Relaxed point defects in La3Pd4Sb4 (Immm)

Each is one defect in a periodic cell, named by the atoms that it adds and removes. Nearby atoms may have rearranged, and its site needn't be the most stable one. Unless it was free, the lattice is the bulk crystal's, which may come from another functional.

One Pd vacancy (La15Pd19Sb20), relaxed in r2SCAN:
54
Lattice="-8.8236 4.6277 0 -4.4118 -9.2554 0 -11.0295 20.8247 13.2838" pbc="T T T"
La -8.819 -4.629 0.003
La -4.413 0 0
Sb -11.145 -2.326 1.445
Sb -6.71 -2.315 1.43
Sb -11.102 2.315 1.44
Sb -6.721 2.314 1.445
Sb -2.293 2.309 1.451
Pd -6.549 -4.628 2.547
Pd -10.969 -0.006 2.539
Pd -6.558 -0.002 2.544
Pd -11.036 4.623 2.569
Pd -6.491 4.622 2.553
La -13.264 2.332 4.103
La -8.867 2.322 4.128
La -13.277 6.938 4.127
La -8.877 6.927 4.128
La -4.47 6.928 4.101
Sb -15.497 4.621 5.167
Sb -11 4.628 5.211
Sb -6.752 4.625 5.18
Sb -6.68 9.249 5.157
Sb -11.095 9.273 5.167
Pd -15.355 11.565 6.55
Pd -10.997 2.3 6.565
Pd -15.377 6.94 6.557
Pd -10.985 6.957 6.569
Pd -10.945 11.577 6.556
Pd -13.278 4.64 6.722
Pd -13.34 9.232 6.72
Pd -8.891 9.27 6.725
Pd -13.319 13.872 6.722
Sb -13.192 6.938 8.131
Sb -17.608 6.981 8.076
Sb -17.592 11.527 8.074
Sb -13.164 11.551 8.115
Sb -8.782 11.584 8.134
La -19.769 9.26 9.12
La -15.432 9.253 9.143
La -10.974 9.239 9.179
La -15.396 13.88 9.167
La -11.005 13.898 9.178
Pd -17.69 11.578 10.722
Pd -13.317 11.58 10.732
Pd -17.704 16.195 10.746
Pd -13.292 16.194 10.723
Pd -17.724 20.836 10.744
Sb -21.964 13.895 11.84
Sb -17.549 13.882 11.848
Sb -13.14 13.887 11.847
Sb -17.535 18.517 11.826
Sb -13.148 18.513 11.835
La -15.437 16.202 13.282
La -19.854 20.825 13.278
La -11.031 20.821 13.28

One interstitial H atom (HLa12Pd16Sb16), relaxed in r2SCAN with the lattice free:
45
Lattice="0.0002 -9.2457 -0.0019 -8.8644 4.623 -0.0075 2.2026 -2.3142 -13.2628" pbc="T T T"
Sb 0.121 -9.244 -11.842
Sb -4.311 -4.624 -11.829
Sb 0.122 -4.621 -11.837
Sb -4.314 0.004 -11.829
Pd -4.52 -6.934 -10.729
Pd -0.104 -6.933 -10.737
Pd -4.496 -2.31 -10.73
Pd -0.087 -2.309 -10.737
La -6.588 -4.618 -9.178
La -2.155 -4.618 -9.165
La -6.578 0.005 -9.16
La -2.15 0.005 -9.169
Sb -4.331 -6.928 -8.115
Sb 0.09 -6.919 -8.12
Sb -4.336 -2.31 -8.111
Sb 0.089 -2.319 -8.121
Pd -0.123 -9.241 -6.753
Pd -4.591 -4.62 -6.734
Pd -0.126 -4.618 -6.701
Pd -4.505 0.006 -6.718
Pd -2.092 -6.95 -6.555
Pd -6.535 -2.324 -6.581
Pd -2.094 -2.291 -6.555
Pd -6.531 2.331 -6.577
Sb -6.768 -4.619 -5.173
Sb -2.35 -4.62 -5.192
Sb -6.714 0.004 -5.216
Sb -2.281 0.002 -5.15
La -4.502 -6.93 -4.118
La -0.063 -6.873 -4.083
La -0.062 -2.367 -4.083
La -4.502 -2.313 -4.115
Pd -6.563 -4.618 -2.575
Pd -1.883 -4.618 -2.558
H -0.024 -4.619 -2.614
Pd -6.872 0.004 -2.578
Pd -2.137 0.005 -2.54
Sb -2.385 -6.927 -1.451
Sb -6.711 -2.32 -1.44
Sb -2.381 -2.31 -1.448
Sb -6.711 2.328 -1.44
La -4.403 -4.618 -0.051
La -4.459 0.004 -0.058
La -8.859 -4.619 -0.028
La -8.861 0.005 -0.019
